Relaxed surfaces of B4Se3S3 (P-62c)

Miller indices refer to the conventional cell with roughly a = 8.4 Å, c = 7.3 Å. A slab's termination, or an adsorbate's site, needn't be the most stable one. Unless it was free, the lattice is the bulk crystal's, which may come from another functional.

A (0001) slab (16 B, 12 S and 12 Se atoms), relaxed in r2SCAN+rVV10:
40
Lattice="8.4739 0 0 -4.237 7.3386 0 0 0 25.0441" pbc="T T F"
B 4.624 0.664 6.933
Se 2.743 1.054 6.931
Se 6.189 1.848 6.931
B 2.5 3.002 6.933
S 0.685 3.215 6.936
B 5.587 3.672 6.933
Se 3.779 4.436 6.931
B 0 4.892 6.936
S -1.796 5.138 6.936
S 1.11 6.325 6.936
S 5.346 1.012 10.664
S 2.44 2.203 10.664
B 4.237 2.446 10.665
Se -0.463 2.902 10.666
B 1.348 3.667 10.665
S 4.924 4.124 10.664
B -1.735 4.338 10.665
Se 1.955 5.487 10.666
Se -1.493 6.288 10.666
B 0.388 6.672 10.665
B 4.625 0.666 14.379
Se 2.744 1.05 14.378
Se 6.192 1.852 14.378
B 2.502 3 14.379
S 0.687 3.215 14.38
B 5.585 3.672 14.379
Se 3.774 4.437 14.378
B 0 4.892 14.379
S -1.797 5.136 14.38
S 1.109 6.327 14.38
S 5.347 1.014 18.108
S 2.441 2.201 18.108
B 4.237 2.446 18.108
Se -0.458 2.903 18.113
B 1.35 3.666 18.111
S 4.922 4.124 18.108
B -1.737 4.336 18.111
Se 1.952 5.49 18.113
Se -1.494 6.284 18.113
B 0.387 6.674 18.111
